Relaxed structures: Fm-3m Rb2S(111) on P3121 AlAsO4(0001)

3 cells of Rb2S(111) on 4 of AlAsO4(0001), with [1-21] along [11-20]; the film is strained by +4.9% and +4.9% in the plane and −4.1% along its normal. The learned potential PET-MAD placed the film on the substrate, for up to three pairs of terminations. DFT then relaxed up to 6 Å on each side of the interface, with the rest of the substrate held and the rest of the film rigid, and the same atoms of each slab alone.

The interface (20 Al, 20 As, 80 O, 30 Rb and 15 S atoms), relaxed in r2SCAN+rVV10:
165
Lattice="9.917 0 0 -4.9585 8.5884 0 0 0 51.84" pbc="T T F"
O 3.494 8.471 6.73
O 1.293 5.022 7.01
O -2.058 8.518 7.003
O -1.445 3.901 7.127
Al 4.256 1.014 7.209
O 5.782 4.18 7.172
O 5.675 0.034 7.442
Al -2.66 5.194 7.512
As 7.442 0.261 7.909
As 0.023 4.566 7.874
O 3.868 2.511 8.087
O -3.512 6.684 8.217
As 4.735 3.927 8.499
As -2.834 8.201 8.525
O -1.172 5.628 8.701
O 7.306 1.677 8.773
O 1.161 0.906 8.913
O 3.72 5.197 8.863
O 0.611 3.686 9.232
O 2.937 7.861 9.297
O -1.623 8.152 9.671
O 5.757 3.74 9.781
Al 1.283 2.336 10.076
Al 3.776 6.564 10.071
Al 6.499 2.178 10.203
Al -1.051 6.541 10.202
O 2.931 2.506 10.736
O 0.546 6.844 10.743
O 5.448 6.797 10.725
O 7.91 2.769 10.957
O 5.39 1.583 11.47
O 0.441 1.688 11.479
O -2.026 5.998 11.546
O 2.933 5.977 11.505
As -1.114 1.929 12.066
As 3.845 1.929 12.066
As -3.593 6.223 12.066
As 1.366 6.223 12.066
O 3.237 0.441 12.558
O 8.195 0.441 12.558
O 0.758 4.735 12.558
O 5.716 4.735 12.558
O -1.241 2.978 13.38
O 3.717 2.978 13.38
O -3.72 7.272 13.38
O 1.238 7.272 13.38
Al 2.241 0 13.933
Al 7.199 0 13.933
Al -0.239 4.294 13.933
Al 4.72 4.294 13.933
O 1.238 1.317 14.487
O 6.197 1.317 14.487
O -1.241 5.611 14.487
O 3.717 5.611 14.487
O 0.758 3.853 15.308
O 5.716 3.853 15.308
O -1.722 8.147 15.308
O 3.237 8.147 15.308
As 1.366 2.365 15.801
As 6.324 2.365 15.801
As -1.114 6.66 15.801
As 3.845 6.66 15.801
O 2.958 2.583 16.294
O 7.917 2.583 16.294
O 0.479 6.877 16.294
O 5.437 6.877 16.294
O 0.521 1.73 17.115
O 5.48 1.73 17.115
O -1.958 6.025 17.115
O 3 6.025 17.115
Al -1.12 1.94 17.669
Al 3.838 1.94 17.669
Al -3.6 6.235 17.669
Al 1.359 6.235 17.669
O 3.199 0.414 18.223
O 8.158 0.414 18.223
O 0.72 4.708 18.223
O 5.679 4.708 18.223
O -1.236 3.024 19.044
O 3.722 3.024 19.044
O -3.716 7.318 19.044
O 1.243 7.318 19.044
As 2.139 0.079 19.454
As -0.257 4.29 19.508
As 4.759 4.274 19.619
As 2.316 8.479 19.552
O -1.291 5.561 19.845
O 1.214 1.401 19.885
O 6.238 1.104 20.044
O 3.894 5.453 20.457
O 5.901 3.75 20.745
O 0.706 3.913 20.845
O 3.298 7.933 20.791
O -1.904 8.284 20.802
Al -1.301 6.71 21.135
Al 6.457 2.228 21.338
Al 1.526 2.418 21.301
O 8.166 2.167 21.75
O 0.311 6.803 21.784
O 3.158 2.593 21.906
Al 3.705 6.622 21.992
O -2.175 5.992 22.422
O 0.746 1.555 22.622
O 5.615 1.684 22.767
As 9.03 1.287 22.888
O 5.086 5.966 23.02
O 2.39 5.893 23.082
As 4.006 1.951 23.234
As 0.719 6.019 23.195
O 3.785 8.258 23.205
O 3.387 0.411 23.578
O 0.06 4.512 23.633
As -3.3 5.85 23.634
O 6.991 4.336 24.302
O 8.719 2.072 24.378
O 0.233 6.976 24.529
O 3.972 2.914 24.557
Al -1.244 3.824 24.699
O -2.825 6.957 24.851
Al -1.28 7.9 24.9
Rb 7.131 0.093 25.527
Rb 2.256 4.456 25.622
Rb 0.672 0.646 26.106
Rb 5.486 3.428 26.732
S 3.952 0.205 26.883
S -0.898 3.936 26.858
S 4.03 6.538 27.19
Rb -2.887 6.387 28.092
Rb 0.941 6.433 28.075
Rb -0.881 3.282 30.088
Rb 4.02 0.822 30.154
Rb 4.058 6.421 30.37
S 0.784 0.652 31.181
S 5.742 3.514 31.181
S 0.784 6.377 31.181
Rb 7.392 0.649 32.183
Rb 2.434 3.512 32.183
Rb -2.525 6.375 32.183
Rb 0.782 0.651 34.451
Rb 5.74 3.514 34.451
Rb 0.782 6.377 34.451
S 7.395 0.652 35.452
S 2.436 3.514 35.452
S -2.522 6.377 35.452
Rb 4.087 0.649 36.455
Rb -0.872 3.512 36.455
Rb 4.087 6.375 36.455
Rb 7.393 0.651 38.723
Rb 2.435 3.514 38.723
Rb -2.524 6.377 38.723
S 4.089 0.652 39.724
S -0.869 3.514 39.724
S 4.089 6.377 39.724
Rb 0.781 0.649 40.727
Rb 5.739 3.512 40.727
Rb 0.781 6.375 40.727
Rb 4.087 0.65 43.001
Rb -0.871 3.513 43.001
Rb 4.087 6.376 43.001
S 0.782 0.647 44.033
S 5.741 3.509 44.033
S 0.782 6.372 44.033
Rb 7.392 0.646 45.041
Rb 2.434 3.509 45.041
Rb -2.525 6.371 45.041

The strained slab of Fm-3m Rb2S(111) alone (30 Rb and 15 S atoms), relaxed in r2SCAN+rVV10:
45
Lattice="9.917 0 0 -4.9585 8.5884 0 0 0 33.6" pbc="T T F"
Rb 7.403 0.688 7.23
Rb 2.442 3.552 7.233
Rb -2.519 6.416 7.226
S 4.095 0.683 8.243
S -0.868 3.545 8.244
S 4.096 6.411 8.243
Rb 0.785 0.685 9.26
Rb 5.747 3.546 9.256
Rb 0.783 6.41 9.257
Rb 4.106 0.686 11.558
Rb -0.856 3.55 11.559
Rb 4.106 6.414 11.557
S 0.797 0.687 12.513
S 5.756 3.55 12.513
S 0.797 6.413 12.513
Rb 7.406 0.685 13.516
Rb 2.447 3.548 13.516
Rb -2.511 6.411 13.516
Rb 0.796 0.687 15.784
Rb 5.754 3.55 15.784
Rb 0.796 6.412 15.784
S 7.409 0.687 16.785
S 2.45 3.55 16.785
S -2.508 6.413 16.785
Rb 4.1 0.685 17.788
Rb -0.858 3.548 17.788
Rb 4.1 6.411 17.788
Rb 7.407 0.687 20.056
Rb 2.449 3.55 20.056
Rb -2.51 6.412 20.056
S 4.103 0.687 21.057
S -0.855 3.55 21.057
S 4.103 6.413 21.057
Rb 0.795 0.685 22.06
Rb 5.753 3.548 22.06
Rb 0.795 6.411 22.06
Rb 4.101 0.686 24.334
Rb -0.858 3.548 24.334
Rb 4.101 6.411 24.334
S 0.796 0.682 25.366
S 5.755 3.545 25.366
S 0.796 6.408 25.366
Rb 7.406 0.681 26.374
Rb 2.448 3.544 26.374
Rb -2.511 6.407 26.374
